Relaxed point defects in MgGeLi2Se4 (I-42m)

Each is one defect in a periodic cell, named by the atoms that it adds and removes. Nearby atoms may have rearranged, and its site needn't be the most stable one. Unless it was free, the lattice is the bulk crystal's, which may come from another functional.

One Se vacancy (Ge6Li12Mg6Se23, charge +2), loosely relaxed in r2SCAN:
47
Lattice="2.8685 -8.6054 -5.842 2.8685 8.6054 -5.842 8.6054 -2.8685 5.842" pbc="T T T"
Li 5.736 -2.821 -8.823
Li 8.689 -0.162 -8.452
Li 5.651 2.969 -8.516
Se 4.369 -4.408 -7.27
Se 4.447 1.268 -7.268
Se 7.045 -1.423 -7.165
Ge 6.158 -5.331 -6.231
Mg 2.885 -2.74 -5.793
Ge 5.766 0.009 -5.764
Ge 5.693 5.753 -5.845
Mg 8.73 -2.779 -5.733
Mg 8.651 2.901 -5.695
Se 12.704 -4.464 -4.398
Se 7.092 -4.417 -4.364
Se 4.37 4.414 -4.432
Se 4.41 -1.292 -4.327
Se 10.237 -1.281 -4.313
Se 7.114 1.318 -4.348
Li 2.789 0.05 -3
Li 5.802 2.932 -3.011
Li 8.645 -5.829 -2.884
Li 5.679 -2.86 -2.896
Li 11.478 -2.894 -2.871
Li 8.63 -0.003 -2.872
Se 9.893 -9.917 -1.52
Se 1.559 -1.55 -1.528
Se 7.274 -1.573 -1.47
Se 4.219 1.545 -1.505
Se 9.933 1.597 -1.465
Se 9.911 -4.221 -1.434
Se 7.241 4.223 -1.39
Se 7.277 -7.229 -1.334
Se 4.261 -4.193 -1.332
Mg 10.9 5.165 -0.577
Mg 11.488 0.012 -0.085
Ge 8.65 -8.61 0.021
Ge 8.607 -2.858 -0.001
Mg 5.768 -0.063 -0.034
Ge 8.52 2.789 0.012
Se 10.112 -7.344 1.388
Se 9.97 -1.492 1.353
Se 4.072 -1.397 1.385
Se 7.222 1.446 1.438
Se 7.316 -4.133 1.542
Li 8.701 -5.825 2.798
Li 5.589 -2.787 2.829
Li 8.627 -0.078 2.842

One Se vacancy (Ge6Li12Mg6Se23, charge -2), loosely relaxed in r2SCAN:
47
Lattice="2.8685 -8.6054 -5.842 2.8685 8.6054 -5.842 8.6054 -2.8685 5.842" pbc="T T T"
Li 5.74 -2.966 -8.671
Se 7.067 -1.281 -7.35
Se 4.475 1.348 -7.339
Se 4.43 -4.425 -7.229
Mg 8.672 -2.773 -5.877
Mg 2.951 -2.947 -5.771
Ge 5.773 0.021 -5.847
Ge 5.728 5.75 -5.809
Ge 5.563 -5.897 -5.545
Se 7.136 -4.248 -4.552
Se 4.448 -1.293 -4.401
Se 10.164 -1.323 -4.433
Se 7.084 1.36 -4.39
Se 4.377 4.376 -4.413
Se 12.675 -4.578 -4.29
Li 5.546 -8.467 -3.103
Li 8.479 -5.576 -2.984
Li 5.856 -2.88 -2.961
Li 8.639 -0.063 -2.968
Li 11.389 -2.834 -2.931
Li 2.929 0.077 -2.883
Li 5.693 2.837 -2.871
Li 3.111 -5.717 -2.823
Se 6.801 -6.914 -1.825
Se 10.131 -10.075 -1.501
Se 9.99 -4.259 -1.381
Se 4.286 -4.105 -1.354
Se 7.295 -1.529 -1.378
Se 1.557 -1.435 -1.356
Se 4.21 1.551 -1.376
Se 9.938 1.562 -1.438
Se 7.322 4.173 -1.441
Mg 10.906 5.152 -0.368
Ge 8.634 -8.401 -0.154
Mg 11.513 -0.006 -0.084
Mg 5.735 -5.705 -0.003
Ge 8.656 -2.896 0.003
Mg 5.652 -0.023 -0.015
Ge 8.484 2.735 0.051
Se 10.024 -1.524 1.381
Se 7.339 -4.245 1.451
Se 4.14 -1.504 1.517
Se 7.175 1.43 1.501
Se 10.225 -7.266 1.647
Li 8.798 -5.742 2.898
Li 5.821 -2.83 2.888
Li 8.717 -0.044 2.966

One Se vacancy (Ge6Li12Mg6Se23, charge -1, atomic moments summing to 0.6 μB), relaxed in r2SCAN:
47
Lattice="2.8685 -8.6054 -5.842 2.8685 8.6054 -5.842 8.6054 -2.8685 5.842" pbc="T T T"
Li 5.747 -2.945 -8.684
Se 7.089 -1.262 -7.341
Se 4.45 1.349 -7.321
Se 4.449 -4.424 -7.203
Mg 8.59 -2.862 -5.876
Mg 2.896 2.866 -5.872
Ge 5.712 5.737 -5.863
Mg 2.953 -2.898 -5.839
Ge 5.771 0.024 -5.845
Ge 5.576 -5.931 -5.553
Se 7.135 -4.336 -4.448
Se 10.112 -1.35 -4.431
Se 4.449 -1.298 -4.406
Se 7.095 1.376 -4.419
Se 4.384 4.378 -4.406
Se 12.71 -4.53 -4.328
Li 5.702 -8.455 -2.957
Li 5.857 -2.853 -2.962
Li 2.958 -5.707 -2.878
Li 8.6 -5.617 -2.947
Li 11.43 -2.836 -2.925
Li 8.615 -0.01 -2.94
Li 2.947 0.079 -2.891
Li 5.708 2.845 -2.879
Se 10.015 -9.972 -1.504
Se 7.211 -7.132 -1.506
Se 4.296 -4.178 -1.45
Se 1.519 -1.457 -1.467
Se 9.989 -4.196 -1.38
Se 7.3 -1.512 -1.386
Se 4.212 1.564 -1.379
Se 9.943 1.557 -1.428
Se 7.321 4.193 -1.437
Mg 10.908 5.189 -0.452
Ge 8.605 -8.575 -0.051
Mg 5.761 -5.694 -0.015
Ge 8.646 -2.853 0.023
Mg 5.663 -0.009 -0.028
Ge 8.506 2.765 0.043
Se 9.998 -1.51 1.428
Se 10.066 -7.299 1.464
Se 7.299 -4.193 1.454
Se 4.123 -1.468 1.468
Se 7.207 1.448 1.479
Li 8.701 -5.762 2.864
Li 5.729 -2.805 2.852
Li 8.714 0.028 2.965

One Li vacancy (Ge6Li11Mg6Se24, charge -1), relaxed in r2SCAN:
47
Lattice="2.8685 -8.6054 -5.842 2.8685 8.6054 -5.842 8.6054 -2.8685 5.842" pbc="T T T"
Li 5.734 -2.868 -8.762
Se 4.415 -4.404 -7.273
Se 7.075 -1.346 -7.279
Se 4.518 1.375 -7.327
Mg 8.613 -2.865 -5.859
Ge 5.711 -0.002 -5.864
Mg 2.946 2.844 -5.9
Mg 2.886 -8.511 -5.771
Ge 5.729 -5.754 -5.815
Mg 2.852 -2.945 -5.778
Se 7.1 -4.392 -4.418
Se 12.807 -4.385 -4.399
Se 4.396 -1.348 -4.402
Se 10.127 -1.342 -4.416
Se 7.071 1.32 -4.414
Se 4.398 4.414 -4.403
Se 4.358 -6.936 -4.34
Li 5.685 -8.564 -2.956
Li 8.614 -5.73 -2.916
Li 5.69 -2.93 -2.907
Li 11.506 -2.818 -2.883
Li 2.855 -0.014 -2.918
Li 8.598 -0.011 -2.925
Li 5.733 2.858 -2.937
Se 4.062 -4.23 -1.49
Se 9.923 -9.929 -1.431
Se 7.256 -7.257 -1.442
Se 9.978 -4.22 -1.412
Se 7.261 -1.568 -1.439
Se 1.495 -1.481 -1.387
Se 4.202 1.526 -1.431
Se 9.953 1.53 -1.438
Se 7.285 4.191 -1.444
Mg 5.652 -5.712 -0.073
Ge 8.601 -8.569 0.02
Ge 2.874 -2.86 -0.019
Ge 8.614 -2.891 -0.006
Mg 5.74 -0.006 -0.004
Ge 8.632 2.873 -0.001
Se 7.259 -4.232 1.404
Se 4.199 -1.516 1.442
Se 9.958 -1.528 1.398
Se 7.286 1.533 1.426
Se 9.975 -7.381 1.491
Li 8.657 -5.755 2.897
Li 5.75 -2.866 2.91
Li 8.619 -0.01 2.926

One Mg vacancy (Ge6Li12Mg5Se24, charge -2), relaxed in r2SCAN:
47
Lattice="2.8685 -8.6054 -5.842 2.8685 8.6054 -5.842 8.6054 -2.8685 5.842" pbc="T T T"
Li 5.716 -2.836 -8.852
Se 4.453 -4.361 -7.284
Se 7.079 -1.312 -7.31
Se 4.398 1.334 -7.292
Mg 8.656 -2.84 -5.889
Ge 5.737 -0.004 -5.866
Ge 5.735 -5.738 -5.797
Mg 2.877 -2.89 -5.849
Mg 8.613 2.869 -5.822
Se 4.406 -7.057 -4.488
Se 12.805 -4.41 -4.475
Se 7.136 -4.342 -4.439
Se 4.397 -1.322 -4.408
Se 10.127 -1.296 -4.424
Se 7.063 1.319 -4.403
Se 4.417 4.366 -4.423
Li 5.726 -8.551 -3.02
Li 2.907 -5.757 -3.009
Li 11.501 -2.895 -3.018
Li 8.594 -5.736 -2.928
Li 5.735 -2.907 -2.932
Li 8.59 -0.028 -2.912
Li 5.725 2.86 -2.914
Li 2.833 -0.037 -2.84
Li 11.51 2.887 -2.824
Li 8.662 5.772 -2.826
Se 7.229 -7.238 -1.437
Se 4.225 -4.262 -1.436
Se 9.953 -4.185 -1.435
Se 7.252 -1.558 -1.412
Se 1.535 -1.535 -1.358
Se 4.219 1.541 -1.424
Se 9.898 1.502 -1.427
Se 7.271 4.167 -1.444
Se 9.961 -9.937 -1.345
Ge 8.631 -8.6 -0.058
Ge 2.855 -2.869 -0.054
Ge 8.612 -2.878 0.023
Mg 5.688 -0.026 0.031
Mg 11.467 0.009 -0.009
Ge 8.604 2.868 0.068
Se 9.912 -7.226 1.434
Se 9.945 -1.531 1.446
Se 7.284 -4.207 1.464
Se 4.222 -1.604 1.456
Se 7.236 1.476 1.451
Li 8.574 -0.018 3.009

One Mg vacancy (Ge6Li12Mg5Se24, charge -1, atomic moments summing to 0.6 μB), relaxed in r2SCAN:
47
Lattice="2.8685 -8.6054 -5.842 2.8685 8.6054 -5.842 8.6054 -2.8685 5.842" pbc="T T T"
Li 5.727 -2.81 -8.866
Se 4.442 -4.349 -7.317
Se 7.067 -1.315 -7.299
Se 4.398 1.33 -7.295
Ge 5.747 -5.726 -5.864
Mg 2.876 -2.889 -5.851
Mg 8.632 -2.85 -5.883
Ge 5.725 -0.003 -5.857
Ge 5.741 5.716 -5.819
Se 4.385 -7.089 -4.584
Se 12.854 -4.377 -4.582
Se 7.099 -4.378 -4.435
Se 4.388 -1.329 -4.403
Se 10.118 -1.312 -4.407
Se 7.071 1.323 -4.424
Se 4.41 4.355 -4.395
Li 5.697 -8.556 -3.009
Li 2.894 -5.789 -3.006
Li 11.525 -2.894 -3.022
Li 8.597 -5.731 -2.922
Li 5.738 -2.886 -2.933
Li 8.568 -0.035 -2.916
Li 5.743 2.842 -2.925
Li 2.831 -0.021 -2.832
Li 11.484 2.907 -2.804
Li 8.678 5.753 -2.813
Se 7.258 4.17 -1.452
Se 7.237 -7.25 -1.441
Se 4.192 -4.222 -1.446
Se 9.96 -4.194 -1.446
Se 7.249 -1.555 -1.399
Se 4.242 1.527 -1.434
Se 9.905 1.484 -1.447
Se 9.963 -9.931 -1.297
Se 1.515 -1.504 -1.258
Ge 8.603 -8.584 -0.008
Mg 5.738 -5.723 0.003
Ge 8.622 -2.879 0.012
Mg 11.469 -0.006 -0.01
Ge 8.605 2.854 0.009
Mg 5.716 -0.014 0.052
Se 9.947 -1.541 1.449
Se 9.917 -7.223 1.457
Se 7.288 -4.209 1.45
Se 4.232 -1.591 1.491
Se 7.277 1.514 1.469
Li 8.599 -0.035 3.002

One Ge vacancy (Ge5Li12Mg6Se24, charge -4), loosely relaxed in r2SCAN:
47
Lattice="2.8685 -8.6054 -5.842 2.8685 8.6054 -5.842 8.6054 -2.8685 5.842" pbc="T T T"
Mg 5.704 -0.015 -11.408
Li 8.652 -0.12 -8.763
Li 5.6 2.965 -8.758
Li 5.874 -2.934 -8.742
Se 7.114 -1.376 -7.486
Se 4.354 1.414 -7.48
Se 4.368 -4.405 -7.299
Mg 8.451 -2.691 -5.984
Ge 5.72 -5.719 -5.861
Mg 3.047 2.705 -5.938
Mg 3.023 -2.689 -5.801
Ge 5.76 5.693 -5.823
Mg 8.453 2.675 -5.699
Se 7.088 -4.385 -4.457
Se 10.094 -1.304 -4.478
Se 4.457 4.334 -4.414
Se 4.444 -7.009 -4.33
Se 12.73 -4.466 -4.244
Se 4.303 -1.384 -4.231
Se 7.13 1.326 -4.198
Li 8.597 -5.74 -2.954
Li 5.616 -2.901 -2.976
Li 11.411 -2.698 -2.896
Li 2.776 -0.124 -2.94
Li 8.722 0.147 -2.913
Li 5.91 2.895 -2.917
Li 8.606 5.722 -2.923
Se 7.341 -1.572 -1.558
Se 7.272 -7.264 -1.462
Se 9.944 -4.205 -1.475
Se 4.136 1.581 -1.533
Se 9.982 -9.999 -1.351
Se 4.228 -4.248 -1.38
Se 1.455 -1.504 -1.268
Se 10.034 1.55 -1.302
Se 7.285 4.264 -1.326
Mg 5.745 -0.006 -0.271
Ge 8.597 -8.575 0
Ge 8.6 -2.89 -0.036
Ge 8.615 2.871 0.035
Se 9.966 -7.165 1.311
Se 4.312 -1.494 1.314
Se 7.247 -4.231 1.39
Se 9.916 -1.537 1.406
Se 7.198 1.459 1.354
Li 8.629 -5.73 2.927
Li 8.568 -0.034 2.911

One Ge vacancy (Ge5Li12Mg6Se24, charge -3, atomic moments summing to 0.6 μB), relaxed in r2SCAN:
47
Lattice="2.8685 -8.6054 -5.842 2.8685 8.6054 -5.842 8.6054 -2.8685 5.842" pbc="T T T"
Mg 5.726 -0.007 -11.466
Li 5.802 -2.888 -8.742
Li 5.672 2.884 -8.724
Se 7.106 -1.289 -7.505
Se 4.356 1.317 -7.437
Se 4.355 -4.369 -7.279
Mg 8.465 -2.664 -5.976
Ge 5.725 -5.695 -5.874
Mg 3.038 2.682 -5.865
Mg 2.979 -2.704 -5.75
Ge 5.76 5.696 -5.818
Mg 8.484 2.689 -5.719
Se 7.085 -4.347 -4.473
Se 10.118 -1.31 -4.462
Se 4.464 -7.012 -4.353
Se 4.46 4.348 -4.379
Se 12.734 -4.446 -4.3
Se 4.325 -1.306 -4.282
Se 7.123 1.269 -4.287
Li 5.826 -8.653 -2.951
Li 8.593 -5.72 -2.971
Li 5.626 -2.852 -2.989
Li 11.394 -2.79 -2.907
Li 2.772 -0.115 -2.927
Li 8.702 0.129 -2.914
Li 5.888 2.821 -2.943
Li 11.479 2.873 -2.907
Se 7.328 -1.567 -1.542
Se 4.128 1.577 -1.529
Se 9.989 -9.981 -1.361
Se 7.304 -7.253 -1.445
Se 4.223 -4.241 -1.39
Se 9.927 -4.226 -1.442
Se 7.269 4.241 -1.38
Se 1.467 -1.529 -1.289
Se 10.035 1.524 -1.311
Mg 5.733 -0.005 -0.237
Ge 8.621 -8.577 0.008
Ge 8.583 -2.89 -0.025
Ge 8.607 2.866 0.009
Se 4.303 -1.509 1.338
Se 9.972 -7.218 1.393
Se 7.242 -4.235 1.405
Se 9.898 -1.544 1.427
Se 7.198 1.48 1.352
Li 5.754 -2.876 2.927
Li 8.568 -0.002 2.91

One interstitial Se atom (Ge6Li12Mg6Se25, charge -2), loosely relaxed in r2SCAN:
49
Lattice="2.8685 -8.6054 -5.842 2.8685 8.6054 -5.842 8.6054 -2.8685 5.842" pbc="T T T"
Li 5.698 -2.479 -8.95
Li 8.74 -0.335 -8.712
Li 5.737 2.662 -8.745
Se 7.009 -1.388 -7.109
Se 4.302 1.413 -7.09
Se 4.404 -4.458 -6.723
Mg 8.534 2.751 -5.905
Mg 8.67 -3.012 -5.816
Ge 11.493 -0.087 -5.805
Ge 5.682 0.037 -5.755
Ge 5.827 -5.791 -5.55
Mg 2.855 -2.895 -5.556
Se 12.831 -3.91 -4.57
Se 4.532 4.671 -4.522
Se 10.088 -1.354 -4.379
Se 6.994 1.403 -4.331
Se 4.552 -7.311 -4.208
Se 7.216 -4.439 -4.189
Se 4.334 -1.2 -4.248
Li 5.689 -2.913 -3.054
Li 8.61 0.046 -2.955
Li 2.701 0.259 -3.007
Li 5.702 3.119 -2.851
Li 8.667 -5.932 -2.846
Li 11.462 -2.824 -2.824
Se 7.324 -1.702 -1.67
Se 4.256 -4.279 -1.583
Se 1.67 -1.497 -1.568
Se 9.966 1.597 -1.605
Se 10.016 -9.856 -1.491
Se 10.05 -4.431 -1.451
Se 4.08 1.666 -1.499
Se 7.25 -7.406 -1.403
Se 7.386 4.244 -1.403
Mg 5.745 -0.022 -0.44
Ge 8.565 -3.092 -0.152
Ge 3.073 -2.818 -0.123
Mg 0.198 0.115 -0.133
Mg 11.312 0.23 0.163
Ge 8.885 2.703 0.252
Se 6.845 1.63 1.048
Se 9.674 -1.615 1.24
Se 4.482 -1.487 1.235
Se 7.202 -4.363 1.318
Se 9.907 -7.397 1.565
Se 10.009 1.462 2.03
Li 8.12 0.04 2.467
Li 8.642 -5.69 2.884
Li 5.802 -2.907 2.909

One interstitial Se atom (Ge6Li12Mg6Se25, charge -3, atomic moments summing to 0.6 μB), loosely relaxed in r2SCAN:
49
Lattice="2.8685 -8.6054 -5.842 2.8685 8.6054 -5.842 8.6054 -2.8685 5.842" pbc="T T T"
Li 5.733 -2.508 -8.946
Li 5.711 2.622 -8.751
Li 8.754 -0.363 -8.711
Se 7.013 -1.361 -7.109
Se 4.268 1.452 -7.043
Se 4.457 -4.453 -6.718
Mg 8.522 2.735 -5.895
Mg 8.654 -2.957 -5.845
Ge 11.506 -0.091 -5.809
Ge 5.668 0.054 -5.754
Mg 2.882 -2.899 -5.587
Ge 5.888 -5.765 -5.533
Se 4.505 4.629 -4.536
Se 12.977 -3.799 -4.442
Se 10.101 -1.359 -4.392
Se 6.997 1.394 -4.312
Se 4.615 -7.282 -4.199
Se 7.267 -4.394 -4.182
Se 4.334 -1.213 -4.242
Li 5.687 -2.926 -3.05
Li 8.621 0.02 -2.964
Li 2.705 0.228 -2.999
Li 8.665 -5.948 -2.853
Li 5.686 3.126 -2.872
Li 11.496 -2.782 -2.817
Se 7.321 -1.719 -1.662
Se 4.242 -4.308 -1.593
Se 1.652 -1.503 -1.569
Se 9.989 1.515 -1.633
Se 10.04 -9.851 -1.493
Se 10.058 -4.424 -1.458
Se 4.074 1.667 -1.519
Se 7.277 4.368 -1.489
Se 7.246 -7.409 -1.396
Mg 5.712 -0.037 -0.449
Ge 8.567 -3.101 -0.142
Ge 3.035 -2.851 -0.127
Mg 0.23 0.153 -0.094
Mg 11.257 0.239 0.175
Ge 8.846 2.744 0.245
Se 6.753 1.534 1.083
Se 4.452 -1.509 1.194
Se 7.196 -4.378 1.321
Se 9.669 -1.64 1.273
Se 9.94 -7.389 1.535
Se 9.983 1.474 2.031
Li 8.11 0.031 2.434
Li 8.633 -5.737 2.894
Li 5.794 -2.873 2.887

One interstitial Ge atom (Ge7Li12Mg6Se24, charge +4), relaxed in r2SCAN:
49
Lattice="2.8685 -8.6054 -5.842 2.8685 8.6054 -5.842 8.6054 -2.8685 5.842" pbc="T T T"
Li 5.732 2.766 -8.797
Li 5.735 -2.824 -8.721
Li 8.454 0.083 -8.74
Se 4.4 -4.344 -7.284
Se 7.075 -1.3 -7.286
Se 4.42 1.412 -7.202
Ge 5.324 5.373 -6.236
Ge 5.779 -5.693 -5.938
Mg 8.371 3.015 -5.859
Mg 2.932 -2.83 -5.792
Mg 8.545 -2.756 -5.767
Ge 5.74 0.012 -5.847
Mg 2.855 2.706 -5.634
Ge 11.483 0.029 -5.549
Se 4.441 -7.003 -4.471
Se 7.119 -4.452 -4.455
Se 7.158 1.319 -4.468
Se 4.465 -1.307 -4.387
Se 4.447 4.423 -4.358
Se 12.845 -4.25 -4.348
Se 10.11 -1.31 -4.27
Li 5.843 -2.853 -3.105
Ge 8.597 -8.596 -3.024
Li 8.735 -5.564 -2.981
Li 2.891 -0.034 -3.023
Li 5.844 2.77 -2.965
Li 11.29 2.778 -2.98
Li 8.589 5.546 -2.979
Li 8.551 0.048 -2.859
Li 11.465 -2.769 -2.759
Se 4.175 -4.1 -1.603
Se 1.456 -1.552 -1.576
Se 4.146 1.558 -1.585
Se 7.292 -1.63 -1.522
Se 9.839 -9.889 -1.361
Se 7.409 -7.274 -1.384
Se 10.004 -4.217 -1.39
Se 9.922 1.463 -1.253
Se 7.21 4.2 -1.349
Mg 5.677 -0.065 -0.31
Ge 8.938 3.237 -0.22
Ge 8.589 -2.919 -0.037
Mg 0.221 -0.062 0.083
Se 7.214 -4.302 1.327
Se 9.835 -1.647 1.512
Se 7.113 1.278 1.462
Se 9.996 -7.227 1.551
Se 4.337 -1.36 1.57
Li 8.749 0 2.958

One interstitial Ge atom (Ge7Li12Mg6Se24, charge +2), relaxed in r2SCAN:
49
Lattice="2.8685 -8.6054 -5.842 2.8685 8.6054 -5.842 8.6054 -2.8685 5.842" pbc="T T T"
Mg 5.749 -0.002 -11.651
Li 5.996 -2.8 -8.474
Se 4.572 1.227 -7.427
Se 4.375 -4.389 -7.283
Se 7.252 -1.264 -7.142
Mg 3.016 2.676 -6.113
Ge 5.774 -5.775 -5.829
Ge 5.806 0.015 -5.802
Ge 11.455 0.034 -5.739
Mg 8.627 -2.79 -5.631
Se 4.293 4.394 -4.52
Se 4.381 -7.033 -4.416
Se 12.707 -4.466 -4.434
Se 7.057 -4.432 -4.376
Se 4.411 -1.305 -4.43
Se 7.039 1.42 -4.362
Se 10.182 -1.273 -4.224
Li 5.614 2.891 -2.956
Li 5.745 -8.492 -2.885
Li 8.574 -5.764 -2.853
Li 2.927 -5.651 -2.942
Li 5.689 -2.872 -2.939
Li 11.47 -2.905 -2.856
Li 2.878 0.012 -2.939
Li 8.525 0.04 -2.897
Se 1.492 -1.489 -1.462
Se 7.222 -1.53 -1.453
Se 7.079 4.338 -1.495
Se 4.19 -4.169 -1.398
Se 9.899 -4.179 -1.443
Se 4.205 1.525 -1.442
Se 9.852 1.599 -1.393
Se 9.814 -10.034 -1.302
Se 7.277 -7.246 -1.342
Ge 2.849 -2.793 -0.054
Ge 8.374 3.002 -0.15
Mg 5.739 -5.686 0.049
Mg 11.42 -5.665 0.018
Ge 8.543 -2.861 -0.036
Mg 5.67 -0.071 -0.013
Se 9.982 -1.495 1.338
Se 7.265 1.536 1.415
Se 9.963 -7.228 1.474
Se 7.265 -4.129 1.482
Se 4.103 -1.5 1.468
Ge 10.092 1.424 1.555
Li 8.588 -5.713 2.912
Li 5.674 -2.815 2.888
Li 8.522 -0.262 3.132

One interstitial Ge atom (Ge7Li12Mg6Se24, charge +1, atomic moments summing to 0.6 μB), relaxed in r2SCAN:
49
Lattice="2.8685 -8.6054 -5.842 2.8685 8.6054 -5.842 8.6054 -2.8685 5.842" pbc="T T T"
Mg 5.783 -0.033 -11.617
Li 5.91 -2.796 -8.541
Se 4.556 1.232 -7.402
Se 4.422 -4.399 -7.205
Se 7.189 -1.281 -7.14
Mg 3.004 2.666 -6.1
Ge 5.785 -5.763 -5.781
Mg 2.871 -2.846 -5.782
Ge 5.793 0.022 -5.786
Mg 8.603 2.901 -5.784
Ge 11.472 -0.006 -5.732
Mg 8.572 -2.777 -5.64
Se 4.261 4.448 -4.581
Se 4.416 -7.07 -4.373
Se 12.737 -4.449 -4.421
Se 4.414 -1.291 -4.384
Se 7.102 -4.45 -4.317
Se 7.035 1.418 -4.332
Se 10.182 -1.316 -4.234
Li 5.542 2.947 -3.009
Li 5.765 -8.558 -2.862
Li 2.929 -5.684 -2.938
Li 5.715 -2.88 -2.933
Li 8.564 0.023 -2.871
Li 2.883 0.061 -2.917
Li 11.456 2.852 -2.882
Li 8.612 -5.824 -2.824
Li 11.482 -2.941 -2.845
Se 6.872 4.576 -1.687
Se 1.518 -1.483 -1.485
Se 4.215 -4.191 -1.42
Se 9.935 -4.24 -1.407
Se 7.262 -1.575 -1.448
Se 4.231 1.553 -1.416
Se 9.878 -10.034 -1.29
Se 7.273 -7.285 -1.318
Se 9.896 1.541 -1.344
Ge 8.199 3.143 -0.27
Ge 2.874 -2.802 -0.072
Ge 8.575 -2.909 -0.009
Mg 5.737 -0.05 -0.033
Se 9.964 -1.508 1.344
Ge 9.982 1.52 1.343
Se 4.14 -1.461 1.399
Se 9.958 -7.252 1.492
Se 7.255 -4.163 1.501
Se 7.262 1.471 1.465
Li 5.687 -2.742 2.863
Li 8.556 -0.179 3.128

Se in place of one Li atom (Ge6Li11Mg6Se25, charge +1), loosely relaxed in r2SCAN:
48
Lattice="2.8685 -8.6054 -5.842 2.8685 8.6054 -5.842 8.6054 -2.8685 5.842" pbc="T T T"
Se 5.401 2.357 -9.444
Li 5.739 -2.742 -8.746
Li 8.535 0.05 -8.703
Se 4.44 -4.365 -7.334
Se 7.064 -1.287 -7.196
Se 4.319 1.273 -7.047
Ge 5.868 -5.621 -5.96
Ge 11.334 -0.031 -6.008
Mg 3.068 -2.707 -5.914
Mg 8.626 -2.855 -5.827
Ge 5.737 5.792 -5.753
Ge 5.802 0.019 -5.683
Mg 8.564 2.949 -5.746
Mg 2.883 2.972 -5.684
Se 4.462 -7.225 -4.767
Se 7.068 -4.377 -4.384
Se 12.784 -4.382 -4.421
Se 10.154 -1.295 -4.416
Se 4.468 -1.34 -4.273
Se 7.135 1.347 -4.279
Se 4.406 4.498 -4.273
Li 8.635 -5.732 -2.929
Li 11.512 -2.824 -2.929
Li 2.858 -0.009 -2.872
Li 5.768 2.918 -2.912
Li 5.673 -2.98 -2.769
Li 8.616 -0.052 -2.831
Li 11.551 2.767 -2.828
Se 9.85 -9.901 -1.576
Se 7.178 -7.16 -1.454
Se 4.265 1.54 -1.459
Se 9.972 -4.204 -1.427
Se 1.539 -1.561 -1.433
Se 7.274 -1.611 -1.387
Se 9.949 1.503 -1.386
Se 7.285 4.221 -1.416
Se 4.094 -4.225 -1.294
Mg 11.281 5.649 -0.209
Ge 8.653 -2.886 0.046
Mg 5.778 -0.019 0.02
Ge 8.596 2.863 0.006
Se 9.965 -7.27 1.2
Se 7.277 1.536 1.443
Se 7.383 -4.267 1.502
Se 9.969 -1.545 1.483
Se 4.186 -1.43 1.495
Li 5.705 -2.914 2.827
Li 8.624 0.014 2.888

Se in place of one Li atom (Ge6Li11Mg6Se25, charge -1), relaxed in r2SCAN:
48
Lattice="2.8685 -8.6054 -5.842 2.8685 8.6054 -5.842 8.6054 -2.8685 5.842" pbc="T T T"
Mg 5.643 0.103 -11.462
Se 6.367 1.406 -9.29
Li 5.763 -2.725 -8.782
Li 8.394 -0.04 -8.598
Se 4.38 -4.212 -7.345
Se 4.364 1.261 -7.137
Se 7.056 -1.452 -7.05
Ge 5.966 -5.425 -6.089
Ge 5.685 5.752 -5.865
Mg 8.762 -2.78 -5.695
Ge 5.693 -0.043 -5.711
Se 5.181 -7.391 -5.118
Se 12.698 -4.431 -4.376
Se 7.141 -4.27 -4.387
Se 7.114 1.326 -4.392
Se 4.342 4.45 -4.388
Se 10.231 -1.225 -4.299
Se 4.331 -1.324 -4.248
Li 5.922 3.06 -3.076
Li 8.555 -5.755 -2.922
Li 11.478 -2.859 -2.853
Li 8.55 -0.026 -2.861
Li 11.432 2.88 -2.928
Li 5.602 -2.97 -2.849
Li 2.775 0.081 -2.807
Se 4.39 1.747 -1.68
Se 3.948 -4.279 -1.489
Se 7.214 -7.276 -1.444
Se 9.868 -4.177 -1.428
Se 7.152 -1.551 -1.425
Se 1.394 -1.497 -1.36
Se 9.892 1.518 -1.413
Se 7.312 4.295 -1.397
Se 9.962 -9.854 -1.345
Mg 5.608 -5.711 -0.117
Ge 8.51 -2.862 0.008
Mg 5.577 0.043 -0.04
Mg 11.448 0.006 0.044
Ge 8.55 2.847 0.014
Ge 8.635 -8.462 0.06
Mg 11.429 -5.656 0.065
Se 7.174 -4.229 1.402
Se 9.854 -1.526 1.444
Se 7.169 1.504 1.404
Se 9.981 -7.21 1.49
Se 4.158 -1.564 1.471
Li 8.575 0.057 2.939
Li 5.805 -2.795 2.952

Se in place of one Li atom (Ge6Li11Mg6Se25, charge +2, atomic moments summing to 0.6 μB), relaxed in r2SCAN:
48
Lattice="2.8685 -8.6054 -5.842 2.8685 8.6054 -5.842 8.6054 -2.8685 5.842" pbc="T T T"
Li 5.69 -2.778 -8.75
Se 5.93 2.708 -8.285
Se 4.417 -4.411 -7.371
Se 7.061 -1.268 -7.286
Se 4.32 1.36 -7.062
Ge 5.776 -5.704 -5.954
Mg 8.592 -2.853 -5.859
Ge 5.822 -0.085 -5.7
Ge 5.614 5.85 -5.713
Mg 8.757 2.71 -5.644
Se 4.458 -7.179 -4.603
Se 7.058 -4.418 -4.452
Se 12.813 -4.377 -4.474
Se 10.122 -1.286 -4.455
Se 4.363 -1.372 -4.403
Se 7.059 1.31 -4.295
Se 4.359 4.446 -4.334
Li 11.488 -2.812 -3.067
Li 8.655 -5.683 -2.961
Li 5.716 -2.94 -2.995
Li 8.594 5.668 -2.971
Li 5.761 -8.548 -2.909
Li 8.567 -0.101 -2.854
Li 2.866 0.009 -2.936
Li 11.498 2.77 -2.894
Li 5.718 2.899 -2.893
Se 9.9 -9.936 -1.56
Se 7.3 -7.204 -1.471
Se 10.004 -4.131 -1.491
Se 1.547 -1.58 -1.491
Se 4.218 1.509 -1.481
Se 9.85 1.557 -1.479
Se 7.231 4.242 -1.458
Se 7.193 -1.634 -1.42
Se 4.296 -4.197 -1.163
Ge 8.582 -8.647 -0.109
Mg 11.514 -5.738 -0.125
Ge 8.624 -2.89 -0.02
Mg 5.76 0.024 -0.013
Ge 8.549 2.914 -0.028
Mg 11.281 0.205 0.123
Se 9.925 -7.26 1.312
Se 9.942 -1.55 1.419
Se 7.277 1.554 1.418
Se 7.372 -4.239 1.479
Se 4.214 -1.515 1.451
Li 8.602 -0.001 2.861
Mg 8.514 -2.897 5.676
